Relaxed crystal structures

CsAu(SeO4)2 (C2/m), relaxed in r2SCAN:
{"group": "C2/m", "cell": {"a": 10.84, "b": 5.298, "c": 7.908, "beta": 115.4}, "sites": [["Cs", "2a", 0, 0, 0], ["Au", "2d", 0, 0.5, 0.5], ["Se", "4i", 0.195, 0, 0.6447], ["O", "4i", 0.1755, 0, 0.4313], ["O", "4i", 0.3469, 0, 0.8113], ["O", "8j", 0.1128, 0.2484, 0.692]]}

CsBiTa2O7 (Amm2), relaxed in r2SCAN:
{"group": "Amm2", "cell": {"a": 11.476, "b": 5.47, "c": 5.594}, "sites": [["Cs", "2b", 0.5, 0, 0.5], ["Bi", "2a", 0, 0, 0.5823], ["Ta", "4c", 0.2026, 0, -0.0047], ["O", "2a", 0, 0, 0.9613], ["O", "4c", 0.3573, 0, 0.9957], ["O", "8f", 0.1668, 0.2619, 0.2211]]}

CsBiTa2O7 (Pmm2), relaxed in r2SCAN:
{"group": "Pmm2", "cell": {"a": 3.873, "b": 11.553, "c": 3.929}, "sites": [["Cs", "1a", 0, 0, 0], ["Bi", "1b", 0, 0.5, 0.1256], ["Ta", "2h", 0.5, 0.2955, 0.5031], ["O", "1d", 0.5, 0.5, 0.4338], ["O", "2g", 0, 0.3376, 0.4603], ["O", "2h", 0.5, 0.1419, 0.4948], ["O", "2h", 0.5, 0.3254, 0.9835]]}

Cs2PbTa2O7 (Fmm2), relaxed in r2SCAN:
{"group": "Fmm2", "cell": {"a": 24.062, "b": 5.709, "c": 5.745}, "sites": [["Cs", "8d", 0.191, 0, 0.5], ["Pb", "4a", 0, 0, 0.5474], ["Ta", "8d", 0.0877, 0, 0.0105], ["O", "4a", 0, 0, 0.9693], ["O", "8d", 0.1642, 0, 0.9927], ["O", "16e", 0.0814, 0.2531, 0.2359]]}

CsTaO3 (R3m), relaxed in r2SCAN:
{"group": "R3m", "cell": {"a": 5.92, "c": 7.293}, "sites": [["Cs", "3a", 0, 0, 0], ["Ta", "3a", 0, 0, 0.52], ["O", "9b", 0.1742, 0.3484, 0.3146]]}

CsPbTaO4 (Cm), relaxed in r2SCAN:
{"group": "Cm", "cell": {"a": 15.816, "b": 3.949, "c": 4.132, "beta": 100.35}, "sites": [["Ta", "2a", 0, 0, 0], ["O", "2a", 0.9902, 0, 0.54], ["O", "2a", 0.985, 0.5, 0.0561], ["O", "2a", 0.1172, 0, 0.1174], ["O", "2a", 0.8648, 0, 0.9977], ["Cs", "2a", 0.1724, 0.5, 0.6427], ["Pb", "2a", 0.8669, 0.5, 0.3167]]}

Cs2HgTa2O7 (Imm2), relaxed in r2SCAN:
{"group": "Imm2", "cell": {"a": 3.994, "b": 23.983, "c": 4.087}, "sites": [["Cs", "4d", 0, 0.6906, 0], ["Hg", "2b", 0, 0.5, 0.1066], ["Ta", "4d", 0, 0.0873, 0.0207], ["O", "2a", 0, 0, 0.9302], ["O", "4d", 0, 0.164, -0.0119], ["O", "4d", 0, 0.0816, 0.4838], ["O", "4d", 0, 0.5805, 0.4882]]}

Cs2PbTa2O7 (Imm2), relaxed in r2SCAN:
{"group": "Imm2", "cell": {"a": 4.015, "b": 24.017, "c": 4.102}, "sites": [["Cs", "4d", 0, 0.6911, 0], ["Pb", "2b", 0, 0.5, 0.0716], ["Ta", "4d", 0, 0.0878, 0.0178], ["O", "2a", 0, 0, 0.9483], ["O", "4d", 0, 0.1644, 0.9882], ["O", "4d", 0, 0.0826, 0.4805], ["O", "4d", 0, 0.5804, 0.4734]]}

Cs2PbTa2O7 (R-3m), relaxed in r2SCAN:
{"group": "R-3m", "cell": {"a": 6.574, "c": 24.218}, "sites": [["Cs", "6c", 0, 0, 0.2685], ["Pb", "3a", 0, 0, 0], ["Ta", "6c", 0, 0, 0.4204], ["O", "3b", 0, 0, 0.5], ["O", "18h", 0.1494, 0.8506, 0.607]]}
